Relaxed crystal structures

Ca2HgCdSe4 (I-42m), relaxed in r2SCAN+rVV10:
{"group": "I-42m", "cell": {"a": 6.35, "c": 12.588}, "sites": [["Ca", "4d", 0, 0.5, 0.25], ["Hg", "2a", 0, 0, 0], ["Cd", "2b", 0, 0, 0.5], ["Se", "8i", 0.248, 0.248, 0.3837]]}
